Relaxed surfaces of BeGeSi29N40 (P1)

Miller indices refer to the conventional cell with roughly a = 9.6 Å, b = 14.5 Å, c = 7.6 Å, alpha = 90.0°, beta = 113.3°, gamma = 52.8°. A slab's termination, or an adsorbate's site, needn't be the most stable one. Unless it was free, the lattice is the bulk crystal's, which may come from another functional.

A (10-1) slab (2 Be, 2 Ge, 80 N and 58 Si atoms), relaxed in r2SCAN with the first 56 atoms held:
142
Lattice="9.5956 0 0 -0.8604 11.5427 0 0 0 26.7091" pbc="T T F"
Ge 2.377 9.096 11.218
Si 2.135 0.216 11.594
Si 3.95 2.455 11.617
Si 5.734 4.743 11.625
Si 7.482 7.062 11.614
Si -0.484 9.43 11.594
Si 9.388 1.984 12.002
Si 1.577 4.272 11.978
Si 3.393 6.523 11.989
Si 5.125 8.827 11.989
Si 6.764 11.198 12
N 1.808 5.938 12.418
N 3.616 8.159 12.402
N 5.236 10.511 12.441
N 7.854 1.31 12.455
N 0.036 3.633 12.454
N 0.741 8.602 12.546
N 5.06 1.577 12.63
N 6.851 3.902 12.645
N 8.625 6.233 12.618
N 2.399 10.81 12.552
N 1.065 1.021 12.67
N 2.848 3.302 12.657
N 4.631 5.558 12.674
N 6.396 7.897 12.669
N 8.041 10.237 12.671
Si 6.581 2.258 13.149
Si 8.371 4.594 13.145
Si 0.558 6.94 13.103
Si 3.937 11.449 13.118
Be 1.689 9.615 13.56
Si 1.256 0.873 14.38
Si 3.013 3.179 14.377
Si 4.77 5.482 14.394
Si 6.505 7.782 14.391
Si 8.232 10.099 14.384
N 0.678 6.797 14.832
N 0.222 10.723 14.806
N 4.123 11.371 14.846
N 2.783 1.527 14.868
N 6.757 2.131 14.868
N 4.535 3.836 14.897
N 8.539 4.445 14.862
N 6.319 6.119 14.854
N 8.027 8.456 14.887
N 2.348 9.123 14.925
N -0.005 1.812 15.107
N 1.747 4.14 15.085
N 3.492 6.459 15.076
N 5.22 8.747 15.08
N 6.976 11.057 15.101
Si 0.209 3.483 15.548
Si 1.938 5.816 15.514
Si 3.613 8.163 15.472
Si 5.408 10.418 15.522
Si 8.034 1.18 15.551
Si 3.43 10.099 7.329
Be 1.423 0.756 7.631
N 1.921 2.119 8.22
N 3.64 4.415 8.217
N 5.443 6.793 8.209
N 3.239 8.513 8.234
N 7.205 9.203 8.229
N -0.642 11.476 8.201
N 7.558 1.565 8.35
N 4.873 10.78 8.329
N 1.979 11.201 8.261
Si 6.028 0.833 8.402
Si 7.781 3.214 8.422
N -0.277 3.886 8.358
Si -0.059 5.559 8.42
N 4.763 1.88 8.483
N 6.485 4.189 8.492
N 1.45 6.223 8.461
N 8.217 6.507 8.48
N 0.373 8.793 8.491
Si 1.771 7.893 8.625
Si 3.202 1.239 8.915
Si 4.856 3.602 8.901
Si 6.594 5.924 8.91
Si 8.322 8.242 8.882
Si 0.524 10.463 8.892
Si 4.444 7.602 9.196
Si 6.107 9.868 9.231
Si 8.761 0.614 9.309
Si 0.959 2.943 9.307
Si 2.73 5.236 9.273
N -0.092 1.902 10.25
N 3.434 6.512 10.231
N 1.695 4.171 10.253
N 5.172 8.809 10.254
N 6.876 11.142 10.252
N 3.087 1.3 10.645
N 0.384 10.609 10.639
N 4.885 3.568 10.67
N 6.65 5.865 10.676
N 8.346 8.212 10.651
Si 3.894 0.683 15.9
Si 5.649 2.981 15.899
Si 7.421 5.285 15.892
Si -0.439 7.611 15.889
Si 1.28 9.926 15.966
N 4.718 1.872 16.837
N 6.49 4.162 16.818
N 8.241 6.491 16.817
N 0.313 8.831 16.861
N 2.059 11.166 16.859
N 1.768 5.912 17.242
N 5.271 10.553 17.248
N 7.955 1.253 17.294
N 0.103 3.552 17.287
N 3.714 8.087 17.341
Si 6.816 0.288 18.246
Si 0.718 4.91 18.239
Si 8.57 2.603 18.264
Si 2.424 7.17 18.285
Si 4.239 9.578 18.288
Si 4.681 1.908 18.606
Si 6.429 4.226 18.582
Si 8.17 6.524 18.586
Si 0.298 8.849 18.617
Si 2.043 11.169 18.614
Ge 5.132 7.015 18.657
N 6.531 5.956 18.887
N 3.029 1.356 18.993
N 4.79 3.641 18.977
N 8.271 8.256 19.01
N 0.404 10.59 18.986
Si 9.565 0.033 19.087
Si 1.725 2.332 19.094
N 0.211 1.667 19.245
N 1.961 3.966 19.22
Si 3.493 4.607 19.185
N 3.624 6.24 19.244
Si 6.992 9.247 19.208
N 7.201 10.894 19.226
N 5.84 1.024 19.299
N 7.581 3.347 19.295
N -0.261 5.649 19.288
N 1.478 7.99 19.293
N 5.455 8.678 19.253
N 3.194 10.275 19.291

A (10-1) slab (2 Be, 2 Ge, 80 N and 58 Si atoms), relaxed in r2SCAN with the first 60 atoms held:
142
Lattice="9.5956 0 0 -0.8604 11.5427 0 0 0 26.3016" pbc="T T F"
Si 2.135 0.216 10.777
Si 3.95 2.455 10.799
Si 5.734 4.743 10.807
Si 7.482 7.062 10.796
Si -0.484 9.43 10.776
Si 9.388 1.984 11.184
Si 1.577 4.272 11.161
Si 3.393 6.523 11.171
Si 5.125 8.827 11.172
Si 6.764 11.198 11.182
N 7.854 1.31 11.637
N 0.036 3.633 11.636
N 1.808 5.938 11.601
N 3.616 8.159 11.585
N 5.236 10.511 11.623
N 0.741 8.602 11.728
N 2.399 10.81 11.735
N 5.06 1.577 11.812
N 2.848 3.302 11.839
N 6.851 3.902 11.827
N 8.625 6.233 11.8
N 1.065 1.021 11.853
N 4.631 5.558 11.856
N 6.396 7.897 11.852
N 8.041 10.237 11.853
Si 6.581 2.258 12.332
Si 8.371 4.594 12.327
Si 0.558 6.94 12.285
Si 3.937 11.449 12.3
Be 1.689 9.615 12.742
Si 1.256 0.873 13.562
Si 3.013 3.179 13.56
Si 4.77 5.482 13.577
Si 6.505 7.782 13.573
Si 8.232 10.099 13.566
N 6.757 2.131 14.05
N 8.539 4.445 14.044
N 6.319 6.119 14.037
N 0.678 6.797 14.014
N 0.222 10.723 13.988
N 4.123 11.371 14.028
N 2.783 1.527 14.051
N 4.535 3.836 14.079
N 8.027 8.456 14.069
N 2.348 9.123 14.108
N -0.005 1.812 14.289
N 1.747 4.14 14.267
N 3.492 6.459 14.259
N 5.22 8.747 14.263
N 6.976 11.057 14.284
Si 8.034 1.18 14.733
Si 0.209 3.483 14.731
Si 1.938 5.816 14.697
Si 3.613 8.163 14.654
Si 5.408 10.418 14.705
Si 3.898 0.678 15.086
Si 5.658 2.976 15.087
Si 7.435 5.274 15.078
Si -0.433 7.607 15.076
Si 1.301 9.911 15.155
N 1.94 2.124 7.394
N 3.709 4.437 7.4
N 5.502 6.719 7.378
N 7.199 9.076 7.386
N -0.678 11.392 7.388
N 7.539 1.481 7.547
N -0.276 3.808 7.501
N 1.489 6.134 7.483
Si 1.725 7.786 7.486
N 3.259 8.401 7.465
Si 6.006 0.821 7.612
Si 7.805 3.124 7.621
Si -0.021 5.45 7.619
N 4.736 1.837 7.687
N 6.52 4.119 7.717
N 8.282 6.442 7.712
N 0.418 8.765 7.671
N 4.895 10.738 7.714
N 2.152 11.044 7.732
Si 0.51 10.515 8.024
Si 3.108 1.237 8.065
Si 4.87 3.559 8.091
Si 6.649 5.851 8.098
Si 8.366 8.188 8.061
Si 3.405 9.982 8.101
Si 2.736 5.181 8.446
Si 4.494 7.44 8.402
Si 8.82 0.556 8.478
Si 0.98 2.867 8.453
Si 6.237 9.805 8.46
N -0.12 1.893 9.441
N 1.622 4.207 9.415
N 3.434 6.46 9.428
N 5.151 8.773 9.412
N 6.939 11.076 9.469
N 3.093 1.293 9.848
N 8.345 8.211 9.835
N 0.462 10.539 9.84
N 4.885 3.565 9.863
N 6.644 5.87 9.867
Ge 2.422 9.206 10.494
N 4.733 1.862 16.029
N 6.482 4.191 16.041
N 8.218 6.489 16.038
N 0.331 8.812 16.063
N 2.082 11.152 16.062
N 1.841 5.889 16.43
N 3.583 8.186 16.425
N 5.32 10.484 16.437
N 7.955 1.244 16.46
N 0.112 3.552 16.458
Ge 5.378 6.825 16.567
Si 6.867 0.235 17.42
Si 8.619 2.558 17.435
Si 0.782 4.879 17.416
Si 2.544 7.16 17.457
Si 4.285 9.464 17.462
Si 4.747 1.87 17.811
Si 0.375 8.775 17.836
Si 2.131 11.108 17.832
Si 6.496 4.214 17.862
Si 8.198 6.462 17.866
N 3.109 1.298 18.226
N 4.86 3.593 18.205
N 8.346 8.198 18.245
N 0.495 10.515 18.232
Si 1.811 2.284 18.288
N 2.058 3.931 18.337
Si 3.586 4.615 18.27
N 6.559 5.933 18.271
N 3.874 6.251 18.275
N 5.519 8.434 18.287
Si 7.018 9.15 18.291
N 7.266 10.809 18.343
Si -0.81 11.492 18.296
N 0.29 1.6 18.366
N 5.907 0.974 18.483
N 7.655 3.287 18.496
N -0.186 5.594 18.485
N 1.565 7.907 18.496
N 3.297 10.21 18.493
Be 5.33 6.863 18.823

A (100) slab (2 Be, 2 Ge, 80 N and 58 Si atoms), relaxed in r2SCAN with the first 55 atoms held:
142
Lattice="7.6318 0 0 -0.0008 14.4754 0 0 0 27.1502" pbc="T T F"
Si 6.868 1.442 11.231
Si 6.868 4.35 11.224
Si 6.885 7.24 11.24
Si 6.89 10.121 11.241
Si 6.869 13.018 11.24
N 0.086 5.784 11.691
N 0.082 8.678 11.748
N 0.096 11.575 11.688
N 0.07 14.474 11.7
N 2.476 1.43 11.822
N 0.046 2.896 11.782
N 2.482 4.355 11.835
N 5.266 1.439 11.876
N 5.267 4.355 11.877
N 2.495 7.222 11.938
N 2.5 10.134 11.942
N 2.483 13.03 11.899
N 5.276 13.019 11.922
N 5.316 7.214 11.965
N 5.322 10.144 11.966
Si 1.668 0.003 12.395
Si 1.732 2.892 12.369
Si 1.667 5.776 12.415
Si 1.684 8.678 12.44
Si 1.676 11.583 12.409
Si 5.004 1.435 13.573
Si 5.005 4.352 13.577
Si 5.071 13.03 13.645
Si 5.086 7.224 13.679
Si 5.099 10.128 13.678
N 1.48 2.889 14.027
N 4.173 2.893 14.045
Be 7.518 2.894 13.998
N 1.44 0.024 14.118
N 1.435 5.752 14.136
N 4.215 5.79 14.131
N 1.471 11.594 14.129
N 4.213 14.468 14.113
N 1.479 8.674 14.152
N 4.277 8.68 14.169
N 4.271 11.577 14.158
N 6.568 1.513 14.367
N 6.568 4.274 14.38
N 6.662 7.195 14.399
N 6.681 10.125 14.379
N 6.656 13.06 14.365
Si 7.478 0.075 14.813
Si 7.478 5.71 14.843
Si 7.512 8.656 14.817
Si 7.507 11.599 14.8
Si 2.747 2.891 15.129
Si 2.826 0.01 15.166
Si 2.824 5.773 15.178
Si 2.868 8.677 15.186
Si 2.859 11.582 15.166
N 5.359 2.838 7.433
N 0.141 8.697 7.442
N 5.321 6.075 7.474
Ge 1.235 7.316 7.514
N 0.204 11.627 7.483
N 5.29 14.108 7.487
N 0.536 2.876 7.643
N 0.423 5.715 7.573
N 5.018 9.373 7.629
Si 1.174 12.96 7.582
N 0.45 14.471 7.589
Si 1.32 1.414 7.672
N 2.955 1.388 7.712
Si 1.336 4.345 7.656
N 2.971 4.37 7.709
N 2.921 7.327 7.733
N 5.047 10.918 7.653
N 2.807 12.926 7.792
Si 3.886 2.893 8.116
Si 3.834 5.93 8.147
Si 0.83 10.122 8.092
N 2.455 10.115 8.135
Si 3.817 14.354 8.158
Be 3.565 8.802 8.329
Si 3.528 11.387 8.336
Si 6.558 2.889 8.521
Si 6.531 5.805 8.529
Si 6.311 8.657 8.489
Si 6.378 11.607 8.511
Si 6.505 14.447 8.533
N 6.988 10.14 9.413
N 6.757 1.429 9.488
N 6.744 4.331 9.492
N 6.698 7.26 9.507
N 6.684 13.007 9.513
N 3.842 2.894 9.878
N 3.853 5.816 9.909
N 3.84 14.449 9.905
N 3.93 8.678 10.013
N 3.875 11.573 10.015
Si 3.88 1.441 10.822
Si 3.881 4.365 10.82
Si 3.914 7.256 10.912
Si 3.909 10.082 10.944
Si 3.89 13.025 10.909
Ge 6.046 2.895 15.81
N 2.898 1.458 16.109
N 2.898 4.322 16.118
N 2.905 7.225 16.123
N 2.91 10.134 16.121
N 2.905 13.033 16.102
N 7.606 0.033 16.537
N 0.019 8.671 16.523
N 7.627 11.576 16.531
N 7.63 5.758 16.567
N 0.081 2.898 16.661
Si 0.073 7.241 17.503
Si 0.082 10.112 17.49
Si 0.197 13.033 17.497
Si 0.23 1.44 17.601
Si 0.226 4.344 17.624
Si 2.88 1.456 17.916
Si 2.888 4.334 17.925
Si 2.984 7.25 17.862
Si 2.981 10.11 17.859
Si 2.886 13.023 17.88
Si 5.411 2.896 18.147
N 3.838 5.789 18.299
N 3.834 11.58 18.294
N 3.824 14.468 18.281
Si 5.446 0.002 18.425
N 3.779 2.891 18.373
N 6.247 10.1 18.448
Si 5.477 11.54 18.379
N 6.253 13.026 18.415
N 6.25 1.447 18.471
N 6.245 4.338 18.469
Si 5.475 5.817 18.451
N 1.427 7.349 18.526
N 6.248 7.262 18.476
N 3.77 8.682 18.47
N 1.426 10.019 18.527
N 1.419 12.943 18.546
N 1.443 1.391 18.648
N 1.452 4.456 18.655
Si 5.429 8.687 19.405
Si 1.605 8.681 19.743

A (001) slab (2 Be, 2 Ge, 80 N and 58 Si atoms), relaxed in r2SCAN with the first 55 atoms held:
142
Lattice="9.5879 0 0 -0.8463 11.5378 0 0 0 27.1277" pbc="T T F"
Be 6.17 2.591 11.568
Si 8.452 4.4 11.939
Si 0.626 6.767 11.958
Si 2.413 9.105 11.971
Si 4.223 11.43 11.955
Si 2.628 1.659 12.324
Si 6.101 6.271 12.314
Si 7.856 8.573 12.329
Si 4.312 4.001 12.357
Si 0.04 10.875 12.351
N 2.762 3.34 12.742
N 4.522 5.676 12.73
N 1.097 1.005 12.805
N 6.309 7.931 12.775
N 8.081 10.221 12.811
N 3.925 0.707 12.98
N 5.561 3.059 12.964
N -0.007 3.589 12.985
N 7.369 5.283 12.975
N 1.746 5.934 12.981
N -0.469 7.603 13.008
N 3.521 8.26 12.995
N 1.308 9.92 13.026
N 5.309 10.552 12.995
N 7.935 1.256 13.075
Si 1.506 4.286 13.458
Si 3.269 6.616 13.46
Si 5.054 8.903 13.485
Si 9.412 1.948 13.56
Si 6.829 11.186 13.568
Si 5.818 2.862 14.612
Si 4.081 0.563 14.703
Si 7.552 5.163 14.699
Si -0.296 7.487 14.728
Si 1.469 9.795 14.745
N 5.599 1.232 15.219
N 7.327 3.52 15.219
N 1.686 4.156 15.178
N 9.067 5.842 15.235
N 3.447 6.481 15.176
N 1.226 8.145 15.248
N 5.222 8.767 15.208
N 2.997 10.458 15.231
N 0 1.846 15.263
N 4.502 3.857 15.309
N 6.971 11.049 15.269
N 2.795 1.516 15.388
N 6.284 6.145 15.378
N 8.038 8.444 15.45
N 0.205 10.748 15.461
Si 2.967 3.189 15.796
Si 4.726 5.516 15.794
Si 1.27 0.871 15.918
Si 6.489 7.795 15.889
Si 8.252 10.098 15.929
Si 1.1 10.074 7.313
Si 8.848 0.578 7.804
N 4.641 1.804 8.506
N 6.468 4.226 8.493
N 8.272 6.586 8.546
N 7.526 1.566 8.59
N 0.423 8.935 8.553
N 2.015 11.015 8.556
N 0.726 1.265 8.738
N 9.264 3.906 8.727
Si 6.229 9.85 8.746
N 7.718 10.512 8.73
N 4.887 10.799 8.713
Si 0.952 2.882 8.787
N 2.479 3.59 8.807
Si 2.69 5.224 8.77
N 4.214 5.877 8.774
N 1.4 6.227 8.806
Si 4.463 7.518 8.817
N 5.968 8.192 8.753
N 3.146 8.513 8.812
Si 5.937 1.013 9.083
Si 7.633 3.253 9.075
Si -0.235 5.594 9.226
Si 1.545 7.902 9.28
Si 3.337 10.234 9.266
Si 3.776 2.585 9.619
Si 5.537 4.894 9.622
Si 7.259 7.226 9.627
Si 1.901 0.367 9.667
Si -0.689 9.626 9.667
N 2.753 1.546 10.595
N 4.567 3.808 10.615
N 6.207 6.203 10.582
N 7.983 8.494 10.6
N 0.196 10.752 10.634
N 5.999 0.986 10.907
N 7.652 3.201 10.902
N -0.192 5.559 10.996
N 1.546 7.916 11.005
N 3.343 10.231 10.995
Ge 8.106 1.138 11.111
Si 8.429 2.674 16.227
Si 0.6 5.001 16.213
Si 2.375 7.302 16.228
Si 4.098 9.619 16.24
Si 6.693 0.391 16.256
N 9.269 3.86 17.134
N 1.429 6.202 17.122
N 7.523 1.578 17.184
N 3.17 8.515 17.172
N 4.922 10.792 17.174
N 4.514 5.617 17.51
N 1.1 1.011 17.645
N 3.075 3.075 17.608
N 6.552 7.754 17.73
N 8.104 10.246 17.658
Be 3.513 4.565 18.523
Si 0.043 0.016 18.621
Si 1.818 2.32 18.568
Si 5.144 6.751 18.59
Si 7.033 9.284 18.666
Si 9.116 4.086 18.837
Si 1.226 6.204 18.837
Si 7.462 1.662 18.941
Si 3.085 8.521 18.925
Si 4.837 10.892 18.93
Ge 4.423 2.19 19.004
N 9.119 5.808 19.038
Si 7.774 6.806 18.993
N 5.82 1.071 19.241
N 7.59 3.396 19.332
N 1.452 7.907 19.311
N 3.207 10.267 19.323
N 2.053 4.849 19.437
N 1.076 3.622 19.456
Si 0.167 8.912 19.522
Si 1.925 11.267 19.544
N 8.765 0.952 19.636
N 2.895 1.371 19.635
Si 6.241 4.345 19.575
N 6.437 5.98 19.569
N 4.134 7.505 19.619
N 8.222 8.329 19.602
N 0.412 10.561 19.593
N 4.714 3.802 19.654
N 5.986 10.005 19.652
